Relaxed structures from a DFT study of an adlayer of OH on Si-terminated IrSi(011) (axes b < a < c)

They can include metastable forms and reference structures, such as a clean host or a free molecule. Learned potentials proposed many of the starting structures, and made any amorphous part.

A slab (H8Ir48O8Si48), relaxed in rev-vdW-DF2 with the first 48 atoms held:
112
Lattice="13.176 0 0 -5.5698 11.9409 0 0 0 25" pbc="T T F"
Si 6.923 2.416 6
Si -0.296 2.818 6
Si 2.237 5.401 6
Si 8.194 5.803 6
Si -2.449 8.386 6
Si 3.507 8.788 6
Si 6.04 11.371 6
Si -1.179 11.774 6
Ir 0.398 0.6 6.788
Ir 4.62 2.107 6.788
Ir 8.888 3.585 6.788
Ir -0.066 5.092 6.788
Ir 4.201 6.571 6.788
Ir 8.423 8.078 6.788
Ir -0.485 9.556 6.788
Ir 3.737 11.063 6.788
Ir 6.696 0.194 7.05
Ir 10.963 1.672 7.05
Ir 2.009 3.179 7.05
Ir 6.277 4.657 7.05
Ir -2.677 6.164 7.05
Ir 1.59 7.643 7.05
Ir 5.812 9.15 7.05
Ir -3.096 10.628 7.05
Si 2.703 0.961 7.837
Si 8.66 1.364 7.837
Si 11.193 3.947 7.837
Si 3.973 4.349 7.837
Si 6.506 6.932 7.837
Si -0.713 7.334 7.837
Si 1.82 9.917 7.837
Si 7.777 10.319 7.837
Si 12.434 0.724 8.916
Si 5.215 1.126 8.916
Si 7.747 3.709 8.916
Si 0.528 4.111 8.916
Si 3.061 6.694 8.916
Si 9.018 7.096 8.916
Si -1.625 9.68 8.916
Si 4.331 10.082 8.916
Ir 10.131 0.415 9.704
Ir 1.222 1.894 9.704
Ir 5.444 3.401 9.704
Ir 9.712 4.879 9.704
Ir 0.758 6.386 9.704
Ir 5.025 7.864 9.704
Ir -3.929 9.371 9.704
Ir 0.339 10.849 9.704
Ir 7.506 1.501 9.881
Ir -1.371 2.96 9.882
Ir 2.82 4.486 9.882
Ir 7.118 5.944 9.882
Ir -1.866 7.472 9.882
Ir 2.432 8.93 9.881
Ir 6.623 10.457 9.882
Ir -2.254 11.915 9.881
Si 3.505 2.269 10.699
Si 9.506 2.642 10.699
Si -1.183 5.254 10.699
Si 4.82 5.628 10.699
Si 7.307 8.239 10.7
Si 0.134 8.612 10.698
Si 2.621 11.224 10.698
Si -4.553 11.598 10.698
Si 0.122 2.082 11.929
Si 6.08 2.483 11.928
Si 8.609 5.066 11.929
Si 1.395 5.466 11.929
Si 3.926 8.053 11.928
Si -3.293 8.452 11.929
Si -0.764 11.037 11.928
Si 5.198 11.436 11.929
Ir 6.843 0.252 12.479
Ir 10.953 1.83 12.48
Ir 2.159 3.235 12.482
Ir 6.264 4.816 12.482
Ir -2.53 6.221 12.481
Ir 1.582 7.801 12.479
Ir 5.962 9.206 12.482
Ir -3.109 10.786 12.48
Ir 4.158 1.302 12.71
Ir 8.355 2.824 12.71
Ir -0.531 4.289 12.71
Ir 3.668 5.812 12.709
Ir 7.961 7.273 12.71
Ir -1.016 8.794 12.708
Ir 3.272 10.259 12.71
Ir 7.471 11.782 12.709
Si 9.044 0.605 13.593
Si 1.859 0.994 13.593
Si 4.36 3.598 13.593
Si 10.342 3.973 13.593
Si -0.329 6.574 13.593
Si 5.662 6.965 13.593
Si 8.164 9.568 13.593
Si 0.969 9.944 13.592
O 9.118 0.56 15.253
O 1.867 1.133 15.251
O 4.484 3.663 15.251
O 10.273 4.019 15.253
O -0.249 6.532 15.253
O 5.669 7.103 15.251
O 8.289 9.634 15.251
O 0.898 9.99 15.252
H 1.474 0.374 15.722
H 9.489 1.36 15.67
H 3.963 2.986 15.722
H 10.842 4.694 15.669
H 5.272 6.346 15.722
H 0.124 7.332 15.668
H 7.771 8.955 15.722
H 1.465 10.666 15.67

A slab (H8Ir48O8Si48), relaxed in rev-vdW-DF2 with the first 48 atoms held:
112
Lattice="13.176 0 0 -5.5698 11.9409 0 0 0 25" pbc="T T F"
Si 6.923 2.416 6
Si -0.296 2.818 6
Si 2.237 5.401 6
Si 8.194 5.803 6
Si -2.449 8.386 6
Si 3.507 8.788 6
Si 6.04 11.371 6
Si -1.179 11.774 6
Ir 0.398 0.6 6.788
Ir 4.62 2.107 6.788
Ir 8.888 3.585 6.788
Ir -0.066 5.092 6.788
Ir 4.201 6.571 6.788
Ir 8.423 8.078 6.788
Ir -0.485 9.556 6.788
Ir 3.737 11.063 6.788
Ir 6.696 0.194 7.05
Ir 10.963 1.672 7.05
Ir 2.009 3.179 7.05
Ir 6.277 4.657 7.05
Ir -2.677 6.164 7.05
Ir 1.59 7.643 7.05
Ir 5.812 9.15 7.05
Ir -3.096 10.628 7.05
Si 2.703 0.961 7.837
Si 8.66 1.364 7.837
Si 11.193 3.947 7.837
Si 3.973 4.349 7.837
Si 6.506 6.932 7.837
Si -0.713 7.334 7.837
Si 1.82 9.917 7.837
Si 7.777 10.319 7.837
Si 12.434 0.724 8.916
Si 5.215 1.126 8.916
Si 7.747 3.709 8.916
Si 0.528 4.111 8.916
Si 3.061 6.694 8.916
Si 9.018 7.096 8.916
Si -1.625 9.68 8.916
Si 4.331 10.082 8.916
Ir 10.131 0.415 9.704
Ir 1.222 1.894 9.704
Ir 5.444 3.401 9.704
Ir 9.712 4.879 9.704
Ir 0.758 6.386 9.704
Ir 5.025 7.864 9.704
Ir -3.929 9.371 9.704
Ir 0.339 10.849 9.704
Ir 7.506 1.499 9.878
Ir -1.37 2.961 9.882
Ir 2.822 4.49 9.878
Ir 7.117 5.943 9.88
Ir -1.867 7.47 9.885
Ir 2.433 8.931 9.878
Ir 6.625 10.459 9.88
Ir -2.258 11.911 9.885
Si 3.501 2.271 10.685
Si 9.508 2.642 10.694
Si -1.186 5.254 10.71
Si 4.821 5.626 10.703
Si 7.31 8.239 10.694
Si 0.133 8.613 10.694
Si 2.624 11.223 10.699
Si -4.554 11.596 10.717
Si 0.122 2.088 11.932
Si 6.074 2.477 11.925
Si 8.612 5.06 11.931
Si 1.391 5.474 11.931
Si 3.932 8.056 11.928
Si -3.301 8.451 11.933
Si -0.769 11.029 11.927
Si 5.202 11.449 11.931
Ir 6.838 0.246 12.47
Ir 10.953 1.84 12.479
Ir 2.162 3.248 12.466
Ir 6.262 4.807 12.49
Ir -2.533 6.219 12.5
Ir 1.588 7.807 12.473
Ir 5.966 9.221 12.465
Ir -3.113 10.781 12.507
Ir 4.145 1.294 12.687
Ir 8.345 2.817 12.695
Ir -0.53 4.297 12.723
Ir 3.668 5.817 12.717
Ir 7.95 7.26 12.702
Ir -1.024 8.787 12.702
Ir 3.277 10.261 12.717
Ir 7.479 11.792 12.731
Si 9.045 0.617 13.586
Si 1.857 1.002 13.611
Si 4.357 3.583 13.578
Si 10.338 3.975 13.606
Si -0.321 6.579 13.606
Si 5.664 6.962 13.582
Si 8.162 9.557 13.605
Si 0.974 9.938 13.58
O 9.174 0.711 15.243
O 4.415 3.48 15.242
O 5.64 7.168 15.241
O 1.812 1.162 15.255
O 10.263 4.056 15.255
O -0.128 6.586 15.251
O 8.268 9.535 15.255
O 0.92 10.044 15.252
H 2.357 1.888 15.612
H 0.311 7.384 15.597
H 0.056 10.294 15.627
H 8.715 0.003 15.732
H 9.926 3.246 15.682
H 5.067 4.057 15.677
H 4.774 7.048 15.668
H 7.737 8.84 15.687

A slab (H9Ir48O9Si48), relaxed in rev-vdW-DF2 with the first 48 atoms held:
114
Lattice="13.176 0 0 -5.5698 11.9409 0 0 0 25" pbc="T T F"
Si 6.923 2.416 6
Si -0.296 2.818 6
Si 2.237 5.401 6
Si 8.194 5.803 6
Si -2.449 8.386 6
Si 3.507 8.788 6
Si 6.04 11.371 6
Si -1.179 11.774 6
Ir 0.398 0.6 6.788
Ir 4.62 2.107 6.788
Ir 8.888 3.585 6.788
Ir -0.066 5.092 6.788
Ir 4.201 6.571 6.788
Ir 8.423 8.078 6.788
Ir -0.485 9.556 6.788
Ir 3.737 11.063 6.788
Ir 6.696 0.194 7.05
Ir 10.963 1.672 7.05
Ir 2.009 3.179 7.05
Ir 6.277 4.657 7.05
Ir -2.677 6.164 7.05
Ir 1.59 7.643 7.05
Ir 5.812 9.15 7.05
Ir -3.096 10.628 7.05
Si 2.703 0.961 7.837
Si 8.66 1.364 7.837
Si 11.193 3.947 7.837
Si 3.973 4.349 7.837
Si 6.506 6.932 7.837
Si -0.713 7.334 7.837
Si 1.82 9.917 7.837
Si 7.777 10.319 7.837
Si 12.434 0.724 8.916
Si 5.215 1.126 8.916
Si 7.747 3.709 8.916
Si 0.528 4.111 8.916
Si 3.061 6.694 8.916
Si 9.018 7.096 8.916
Si -1.625 9.68 8.916
Si 4.331 10.082 8.916
Ir 10.131 0.415 9.704
Ir 1.222 1.894 9.704
Ir 5.444 3.401 9.704
Ir 9.712 4.879 9.704
Ir 0.758 6.386 9.704
Ir 5.025 7.864 9.704
Ir -3.929 9.371 9.704
Ir 0.339 10.849 9.704
Ir 7.507 1.5 9.904
Ir -1.374 2.955 9.879
Ir 2.818 4.48 9.877
Ir 7.112 5.936 9.88
Ir 2.445 8.933 9.876
Ir 6.62 10.45 9.877
Ir -2.26 11.907 9.881
Ir -1.835 7.519 9.984
Si 3.505 2.262 10.7
Si 9.512 2.632 10.701
Si -1.17 5.239 10.692
Si 4.809 5.623 10.69
Si 7.295 8.229 10.688
Si 0.191 8.633 10.696
Si 2.607 11.24 10.697
Si -4.571 11.604 10.691
Si 0.115 2.063 11.933
Si 6.073 2.386 11.939
Si 8.558 5.001 11.919
Si 1.385 5.458 11.93
Si 3.907 8.004 11.925
Si -3.379 8.382 11.887
Si -0.803 10.981 11.873
Si 5.211 11.424 11.91
Ir -3.16 10.736 12.446
Ir 10.949 1.819 12.483
Ir 2.158 3.215 12.479
Ir 6.224 4.746 12.455
Ir -2.582 6.122 12.454
Ir 1.53 7.819 12.493
Ir 5.96 9.173 12.47
Ir 6.798 0.109 12.553
Ir -1.166 8.702 12.612
Ir 3.323 10.224 12.636
Ir 4.131 1.234 12.697
Ir 8.328 2.756 12.7
Ir -0.529 4.273 12.713
Ir 3.65 5.777 12.709
Ir 7.922 7.206 12.694
Ir 7.46 11.762 12.714
Si 9.047 0.567 13.582
Si 1.846 0.968 13.587
Si 4.354 3.533 13.586
Si 10.318 3.942 13.595
Si -0.351 6.552 13.572
Si 5.639 6.917 13.585
Si 8.131 9.52 13.581
Si 1.196 9.912 13.87
O -0.451 9.6 14.454
H -0.44 8.892 15.144
O 9.175 0.54 15.235
O 1.865 1.108 15.245
O 4.461 3.603 15.246
O -0.32 6.753 15.236
O 5.615 7.07 15.246
O 8.285 9.571 15.237
O 10.318 4.094 15.252
O 1.921 9.941 15.406
H 2.559 9.219 15.55
H 3.1 11.736 15.628
H 1.457 0.359 15.719
H 3.928 2.929 15.709
H 9.927 3.337 15.729
H -0.892 6.131 15.725
H 5.265 6.282 15.705
H 7.785 8.878 15.708

A slab (H9Ir48O9Si48), relaxed in rev-vdW-DF2 with the first 48 atoms held:
114
Lattice="13.176 0 0 -5.5698 11.9409 0 0 0 25" pbc="T T F"
Si 6.923 2.416 6
Si -0.296 2.818 6
Si 2.237 5.401 6
Si 8.194 5.803 6
Si -2.449 8.386 6
Si 3.507 8.788 6
Si 6.04 11.371 6
Si -1.179 11.774 6
Ir 0.398 0.6 6.788
Ir 4.62 2.107 6.788
Ir 8.888 3.585 6.788
Ir -0.066 5.092 6.788
Ir 4.201 6.571 6.788
Ir 8.423 8.078 6.788
Ir -0.485 9.556 6.788
Ir 3.737 11.063 6.788
Ir 6.696 0.194 7.05
Ir 10.963 1.672 7.05
Ir 2.009 3.179 7.05
Ir 6.277 4.657 7.05
Ir -2.677 6.164 7.05
Ir 1.59 7.643 7.05
Ir 5.812 9.15 7.05
Ir -3.096 10.628 7.05
Si 2.703 0.961 7.837
Si 8.66 1.364 7.837
Si 11.193 3.947 7.837
Si 3.973 4.349 7.837
Si 6.506 6.932 7.837
Si -0.713 7.334 7.837
Si 1.82 9.917 7.837
Si 7.777 10.319 7.837
Si 12.434 0.724 8.916
Si 5.215 1.126 8.916
Si 7.747 3.709 8.916
Si 0.528 4.111 8.916
Si 3.061 6.694 8.916
Si 9.018 7.096 8.916
Si -1.625 9.68 8.916
Si 4.331 10.082 8.916
Ir 10.131 0.415 9.704
Ir 1.222 1.894 9.704
Ir 5.444 3.401 9.704
Ir 9.712 4.879 9.704
Ir 0.758 6.386 9.704
Ir 5.025 7.864 9.704
Ir -3.929 9.371 9.704
Ir 0.339 10.849 9.704
Ir 7.509 1.501 9.877
Ir -1.377 2.961 9.937
Ir 2.819 4.489 9.882
Ir 7.117 5.944 9.881
Ir -1.868 7.474 9.883
Ir 2.438 8.941 9.894
Ir 6.619 10.454 9.883
Ir -2.256 11.914 9.88
Si 3.5 2.274 10.693
Si 9.505 2.634 10.723
Si -1.186 5.266 10.702
Si 4.815 5.634 10.699
Si 7.302 8.238 10.698
Si 0.141 8.61 10.703
Si 2.628 11.223 10.701
Si -4.548 11.599 10.679
Si 0.109 2.098 11.903
Si 6.074 2.478 11.923
Si 8.601 5.047 11.931
Si 1.394 5.479 11.929
Si 3.912 8.075 11.944
Si -3.31 8.448 11.926
Si -0.797 11.029 11.92
Si 5.181 11.42 11.869
Ir 6.794 0.235 12.422
Ir 10.987 1.8 12.493
Ir 2.144 3.244 12.476
Ir 6.263 4.803 12.471
Ir -2.55 6.217 12.478
Ir 1.579 7.811 12.501
Ir 5.954 9.214 12.489
Ir -3.129 10.781 12.474
Ir 4.134 1.308 12.702
Ir 8.364 2.772 12.736
Ir -0.535 4.313 12.713
Ir 3.666 5.817 12.711
Ir 7.948 7.265 12.706
Ir -1.036 8.78 12.699
Ir 3.264 10.315 12.749
Ir 7.471 11.784 12.676
Si 1.843 0.998 13.581
Si 4.355 3.596 13.586
Si 10.318 3.991 13.605
Si -0.338 6.578 13.599
Si 5.655 6.965 13.596
Si 8.15 9.561 13.59
Si 0.928 9.94 13.595
Si 8.763 0.561 13.916
O 10.397 0.947 14.493
H 10.95 0.15 14.643
O 1.842 1.127 15.241
O 4.479 3.662 15.244
O 0.847 10.061 15.241
O 10.283 4.103 15.257
O -0.292 6.527 15.261
O 5.669 7.09 15.256
O 8.26 9.636 15.251
O 8.032 0.466 15.436
H 10.889 4.775 15.625
H 1.328 10.851 15.586
H 1.493 0.341 15.703
H 3.968 2.975 15.713
H 5.28 6.324 15.718
H 0.073 7.323 15.691
H 7.793 8.916 15.715
H 8.527 0.897 16.156

A slab (H9Ir48O9Si48), relaxed in rev-vdW-DF2 with the first 48 atoms held:
114
Lattice="13.176 0 0 -5.5698 11.9409 0 0 0 25" pbc="T T F"
Si 6.923 2.416 6
Si -0.296 2.818 6
Si 2.237 5.401 6
Si 8.194 5.803 6
Si -2.449 8.386 6
Si 3.507 8.788 6
Si 6.04 11.371 6
Si -1.179 11.774 6
Ir 0.398 0.6 6.788
Ir 4.62 2.107 6.788
Ir 8.888 3.585 6.788
Ir -0.066 5.092 6.788
Ir 4.201 6.571 6.788
Ir 8.423 8.078 6.788
Ir -0.485 9.556 6.788
Ir 3.737 11.063 6.788
Ir 6.696 0.194 7.05
Ir 10.963 1.672 7.05
Ir 2.009 3.179 7.05
Ir 6.277 4.657 7.05
Ir -2.677 6.164 7.05
Ir 1.59 7.643 7.05
Ir 5.812 9.15 7.05
Ir -3.096 10.628 7.05
Si 2.703 0.961 7.837
Si 8.66 1.364 7.837
Si 11.193 3.947 7.837
Si 3.973 4.349 7.837
Si 6.506 6.932 7.837
Si -0.713 7.334 7.837
Si 1.82 9.917 7.837
Si 7.777 10.319 7.837
Si 12.434 0.724 8.916
Si 5.215 1.126 8.916
Si 7.747 3.709 8.916
Si 0.528 4.111 8.916
Si 3.061 6.694 8.916
Si 9.018 7.096 8.916
Si -1.625 9.68 8.916
Si 4.331 10.082 8.916
Ir 10.131 0.415 9.704
Ir 1.222 1.894 9.704
Ir 5.444 3.401 9.704
Ir 9.712 4.879 9.704
Ir 0.758 6.386 9.704
Ir 5.025 7.864 9.704
Ir -3.929 9.371 9.704
Ir 0.339 10.849 9.704
Ir 7.507 1.5 9.904
Ir -1.374 2.955 9.879
Ir 2.818 4.48 9.877
Ir 7.112 5.936 9.88
Ir 2.445 8.932 9.875
Ir 6.62 10.45 9.877
Ir -2.26 11.907 9.881
Ir -1.835 7.52 9.984
Si 3.505 2.262 10.7
Si 9.513 2.632 10.701
Si -1.17 5.24 10.692
Si 4.809 5.623 10.69
Si 7.295 8.229 10.689
Si 0.191 8.634 10.696
Si 2.606 11.24 10.697
Si -4.571 11.604 10.691
Si 0.115 2.063 11.933
Si 6.073 2.386 11.939
Si 8.558 5.002 11.919
Si 1.385 5.459 11.93
Si 3.907 8.004 11.924
Si -3.379 8.382 11.887
Si -0.802 10.981 11.874
Si 5.212 11.424 11.91
Ir -3.159 10.737 12.446
Ir 10.95 1.82 12.484
Ir 2.158 3.215 12.478
Ir 6.224 4.746 12.455
Ir -2.582 6.123 12.454
Ir 1.531 7.819 12.492
Ir 5.96 9.174 12.47
Ir 6.799 0.11 12.552
Ir -1.165 8.702 12.613
Ir 3.323 10.224 12.636
Ir 4.131 1.234 12.697
Ir 8.328 2.757 12.7
Ir -0.529 4.274 12.713
Ir 3.65 5.777 12.708
Ir 7.922 7.207 12.695
Ir 7.461 11.763 12.715
Si 9.048 0.567 13.582
Si 1.846 0.968 13.587
Si 4.354 3.534 13.586
Si 10.318 3.943 13.596
Si -0.351 6.551 13.572
Si 5.639 6.918 13.584
Si 8.131 9.521 13.581
Si 1.197 9.912 13.871
O -0.449 9.6 14.455
H -0.435 8.894 15.146
O 9.176 0.541 15.235
O 1.865 1.109 15.245
O 4.461 3.604 15.246
O -0.318 6.751 15.236
O 5.613 7.072 15.245
O 8.285 9.571 15.237
O 10.319 4.096 15.253
O 1.916 9.941 15.41
H 2.584 9.244 15.538
H 3.094 11.742 15.629
H 1.457 0.36 15.719
H 3.928 2.93 15.709
H 9.928 3.341 15.731
H -0.889 6.129 15.726
H 5.26 6.287 15.706
H 7.786 8.878 15.708

A slab (H9Ir48O9Si48), relaxed in rev-vdW-DF2 with the first 48 atoms held:
114
Lattice="13.176 0 0 -5.5698 11.9409 0 0 0 25" pbc="T T F"
Si 6.923 2.416 6
Si -0.296 2.818 6
Si 2.237 5.401 6
Si 8.194 5.803 6
Si -2.449 8.386 6
Si 3.507 8.788 6
Si 6.04 11.371 6
Si -1.179 11.774 6
Ir 0.398 0.6 6.788
Ir 4.62 2.107 6.788
Ir 8.888 3.585 6.788
Ir -0.066 5.092 6.788
Ir 4.201 6.571 6.788
Ir 8.423 8.078 6.788
Ir -0.485 9.556 6.788
Ir 3.737 11.063 6.788
Ir 6.696 0.194 7.05
Ir 10.963 1.672 7.05
Ir 2.009 3.179 7.05
Ir 6.277 4.657 7.05
Ir -2.677 6.164 7.05
Ir 1.59 7.643 7.05
Ir 5.812 9.15 7.05
Ir -3.096 10.628 7.05
Si 2.703 0.961 7.837
Si 8.66 1.364 7.837
Si 11.193 3.947 7.837
Si 3.973 4.349 7.837
Si 6.506 6.932 7.837
Si -0.713 7.334 7.837
Si 1.82 9.917 7.837
Si 7.777 10.319 7.837
Si 12.434 0.724 8.916
Si 5.215 1.126 8.916
Si 7.747 3.709 8.916
Si 0.528 4.111 8.916
Si 3.061 6.694 8.916
Si 9.018 7.096 8.916
Si -1.625 9.68 8.916
Si 4.331 10.082 8.916
Ir 10.131 0.415 9.704
Ir 1.222 1.894 9.704
Ir 5.444 3.401 9.704
Ir 9.712 4.879 9.704
Ir 0.758 6.386 9.704
Ir 5.025 7.864 9.704
Ir -3.929 9.371 9.704
Ir 0.339 10.849 9.704
Ir 7.508 1.502 9.899
Ir -1.374 2.954 9.877
Ir 2.819 4.483 9.877
Ir 7.111 5.935 9.881
Ir 2.445 8.934 9.884
Ir 6.62 10.451 9.876
Ir -2.26 11.908 9.883
Ir -1.833 7.521 9.98
Si 3.505 2.264 10.698
Si 9.51 2.634 10.701
Si -1.17 5.243 10.684
Si 4.807 5.625 10.696
Si 7.295 8.229 10.684
Si 0.196 8.627 10.716
Si 2.606 11.24 10.698
Si -4.567 11.603 10.691
Si 0.123 2.062 11.932
Si 6.07 2.398 11.941
Si 8.56 5.006 11.92
Si 1.384 5.481 11.937
Si 3.9 8.01 11.93
Si -3.381 8.382 11.884
Si -0.803 10.984 11.861
Si 5.213 11.424 11.909
Ir -2.581 6.126 12.448
Ir 6.797 0.133 12.539
Ir 10.956 1.821 12.474
Ir 2.161 3.225 12.472
Ir 6.223 4.751 12.461
Ir 1.524 7.843 12.54
Ir 5.958 9.177 12.46
Ir -3.153 10.727 12.457
Ir -1.171 8.698 12.622
Ir 3.313 10.231 12.648
Ir 4.129 1.235 12.7
Ir 8.333 2.762 12.706
Ir -0.527 4.275 12.695
Ir 3.65 5.787 12.718
Ir 7.92 7.21 12.691
Ir 7.465 11.763 12.712
Si 9.055 0.568 13.561
Si 1.85 0.965 13.584
Si 4.352 3.536 13.589
Si 10.324 3.938 13.59
Si -0.361 6.538 13.601
Si 5.64 6.924 13.591
Si 8.132 9.52 13.584
Si 1.209 9.948 13.921
O -0.455 9.554 14.456
H -0.991 10.342 14.694
O 9.2 0.426 15.219
O 1.859 1.121 15.243
O 4.447 3.604 15.247
O 5.662 7.097 15.245
O 8.26 9.566 15.243
O 10.277 3.995 15.25
O -0.377 6.481 15.262
O 1.777 10.076 15.476
H 10.83 4.696 15.646
H 2.525 10.696 15.609
H 1.369 0.426 15.721
H 9.518 1.22 15.687
H 3.888 2.95 15.708
H 5.238 6.37 15.738
H -0.08 7.296 15.709
H 7.727 8.889 15.702

A slab (H10Ir48O10Si48), relaxed in rev-vdW-DF2 with the first 48 atoms held:
116
Lattice="13.176 0 0 -5.5698 11.9409 0 0 0 25" pbc="T T F"
Si 6.923 2.416 6
Si -0.296 2.818 6
Si 2.237 5.401 6
Si 8.194 5.803 6
Si -2.449 8.386 6
Si 3.507 8.788 6
Si 6.04 11.371 6
Si -1.179 11.774 6
Ir 0.398 0.6 6.788
Ir 4.62 2.107 6.788
Ir 8.888 3.585 6.788
Ir -0.066 5.092 6.788
Ir 4.201 6.571 6.788
Ir 8.423 8.078 6.788
Ir -0.485 9.556 6.788
Ir 3.737 11.063 6.788
Ir 6.696 0.194 7.05
Ir 10.963 1.672 7.05
Ir 2.009 3.179 7.05
Ir 6.277 4.657 7.05
Ir -2.677 6.164 7.05
Ir 1.59 7.643 7.05
Ir 5.812 9.15 7.05
Ir -3.096 10.628 7.05
Si 2.703 0.961 7.837
Si 8.66 1.364 7.837
Si 11.193 3.947 7.837
Si 3.973 4.349 7.837
Si 6.506 6.932 7.837
Si -0.713 7.334 7.837
Si 1.82 9.917 7.837
Si 7.777 10.319 7.837
Si 12.434 0.724 8.916
Si 5.215 1.126 8.916
Si 7.747 3.709 8.916
Si 0.528 4.111 8.916
Si 3.061 6.694 8.916
Si 9.018 7.096 8.916
Si -1.625 9.68 8.916
Si 4.331 10.082 8.916
Ir 10.131 0.415 9.704
Ir 1.222 1.894 9.704
Ir 5.444 3.401 9.704
Ir 9.712 4.879 9.704
Ir 0.758 6.386 9.704
Ir 5.025 7.864 9.704
Ir -3.929 9.371 9.704
Ir 0.339 10.849 9.704
Ir 7.503 1.484 9.882
Ir -1.375 2.955 9.88
Ir 2.814 4.479 9.889
Ir -1.872 7.465 9.884
Ir 2.426 8.925 9.882
Ir 6.618 10.467 9.88
Ir -2.25 11.926 9.921
Ir 7.137 5.985 9.996
Si 3.503 2.274 10.735
Si 9.504 2.626 10.682
Si -1.165 5.243 10.691
Si 4.786 5.63 10.747
Si 7.301 8.292 10.686
Si 0.121 8.618 10.7
Si 2.625 11.207 10.69
Si -4.531 11.596 10.698
Si 6.063 2.4 11.837
Si 0.085 2.098 11.894
Si 8.568 4.951 11.881
Si 1.433 5.449 11.945
Si 3.901 7.986 11.91
Si -3.335 8.414 11.874
Si 5.156 11.389 11.923
Si -0.863 11.035 11.954
Ir -2.565 6.165 12.433
Ir 6.798 0.187 12.456
Ir 10.918 1.808 12.463
Ir 2.067 3.163 12.457
Ir 6.194 4.693 12.529
Ir 1.53 7.809 12.482
Ir 5.984 9.149 12.48
Ir 7.938 7.1 12.608
Ir -3.22 10.714 12.574
Ir 7.415 11.815 12.63
Ir 8.319 2.749 12.692
Ir -0.549 4.299 12.721
Ir -1.084 8.765 12.693
Ir 3.245 10.208 12.707
Ir 4.126 1.339 12.784
Ir 3.729 5.849 12.794
Si 9.014 0.543 13.586
Si 1.802 0.985 13.618
Si 10.315 3.923 13.575
Si -0.354 6.566 13.585
Si 5.691 6.943 13.63
Si 0.902 9.926 13.596
Si 8.02 9.743 13.859
Si 4.906 3.304 14.04
O 8.457 8.129 14.452
O 3.758 4.321 14.794
H 2.954 3.885 15.143
H 7.813 7.826 15.14
H 6.355 2.017 15.174
O 10.213 3.997 15.233
O -0.304 6.543 15.248
O 9.1 0.534 15.254
O 1.639 1.094 15.26
O 5.904 7.114 15.287
O 0.836 9.926 15.259
O 5.709 2.719 15.375
O 7.716 10.452 15.372
H 1.135 0.338 15.635
H 9.49 1.341 15.639
H 10.781 4.672 15.65
H 6.777 10.447 15.635
H 0.04 7.361 15.656
H 1.371 10.612 15.7
H 5.575 6.37 15.825

A slab (H10Ir48O10Si48), relaxed in rev-vdW-DF2 with the first 48 atoms held:
116
Lattice="13.176 0 0 -5.5698 11.9409 0 0 0 25" pbc="T T F"
Si 6.923 2.416 6
Si -0.296 2.818 6
Si 2.237 5.401 6
Si 8.194 5.803 6
Si -2.449 8.386 6
Si 3.507 8.788 6
Si 6.04 11.371 6
Si -1.179 11.774 6
Ir 0.398 0.6 6.788
Ir 4.62 2.107 6.788
Ir 8.888 3.585 6.788
Ir -0.066 5.092 6.788
Ir 4.201 6.571 6.788
Ir 8.423 8.078 6.788
Ir -0.485 9.556 6.788
Ir 3.737 11.063 6.788
Ir 6.696 0.194 7.05
Ir 10.963 1.672 7.05
Ir 2.009 3.179 7.05
Ir 6.277 4.657 7.05
Ir -2.677 6.164 7.05
Ir 1.59 7.643 7.05
Ir 5.812 9.15 7.05
Ir -3.096 10.628 7.05
Si 2.703 0.961 7.837
Si 8.66 1.364 7.837
Si 11.193 3.947 7.837
Si 3.973 4.349 7.837
Si 6.506 6.932 7.837
Si -0.713 7.334 7.837
Si 1.82 9.917 7.837
Si 7.777 10.319 7.837
Si 12.434 0.724 8.916
Si 5.215 1.126 8.916
Si 7.747 3.709 8.916
Si 0.528 4.111 8.916
Si 3.061 6.694 8.916
Si 9.018 7.096 8.916
Si -1.625 9.68 8.916
Si 4.331 10.082 8.916
Ir 10.131 0.415 9.704
Ir 1.222 1.894 9.704
Ir 5.444 3.401 9.704
Ir 9.712 4.879 9.704
Ir 0.758 6.386 9.704
Ir 5.025 7.864 9.704
Ir -3.929 9.371 9.704
Ir 0.339 10.849 9.704
Ir 7.504 1.499 9.879
Ir 2.814 4.484 9.88
Ir 7.111 5.94 9.882
Ir -1.868 7.469 9.879
Ir 6.617 10.454 9.88
Ir -2.261 11.911 9.882
Ir -1.368 2.976 9.951
Ir 2.436 8.946 9.951
Si 3.499 2.268 10.69
Si 9.509 2.635 10.705
Si -1.181 5.27 10.707
Si 4.815 5.633 10.689
Si 7.302 8.239 10.69
Si 0.137 8.606 10.705
Si 2.622 11.241 10.707
Si -4.558 11.603 10.689
Si 0.103 2.115 11.915
Si 6.05 2.46 11.921
Si 8.556 5.035 11.915
Si 1.383 5.462 11.879
Si 3.906 8.085 11.915
Si -3.323 8.43 11.921
Si -0.817 11.006 11.915
Si 5.187 11.432 11.879
Ir 6.766 0.213 12.441
Ir -2.607 6.184 12.441
Ir 10.984 1.809 12.489
Ir 2.146 3.247 12.474
Ir 6.236 4.787 12.478
Ir 1.611 7.78 12.49
Ir 5.949 9.217 12.474
Ir -3.137 10.758 12.479
Ir 4.116 1.289 12.703
Ir 8.337 2.758 12.697
Ir -0.527 4.369 12.747
Ir 3.666 5.821 12.684
Ir 7.919 7.259 12.703
Ir -1.036 8.729 12.697
Ir 3.276 10.339 12.747
Ir 7.469 11.792 12.685
Si 1.835 0.994 13.586
Si 4.34 3.583 13.586
Si 10.281 3.974 13.561
Si 5.638 6.965 13.586
Si 8.143 9.553 13.587
Si 0.908 9.945 13.562
Si 8.766 0.557 13.922
Si -0.607 6.528 13.922
O 10.399 0.928 14.469
O 1.026 6.899 14.469
H 10.396 1.647 15.143
H 1.022 7.617 15.145
O 1.828 1.143 15.245
O 4.446 3.627 15.249
O 10.33 3.887 15.228
O 5.632 7.114 15.245
O 8.249 9.596 15.249
O 0.958 9.857 15.229
O 8.088 0.556 15.471
H 7.175 0.897 15.464
O -1.285 6.527 15.471
H -2.198 6.868 15.463
H 10.94 4.537 15.636
H 1.57 10.506 15.636
H 1.426 0.389 15.717
H 3.854 2.993 15.697
H 5.23 6.361 15.717
H 7.655 8.963 15.696
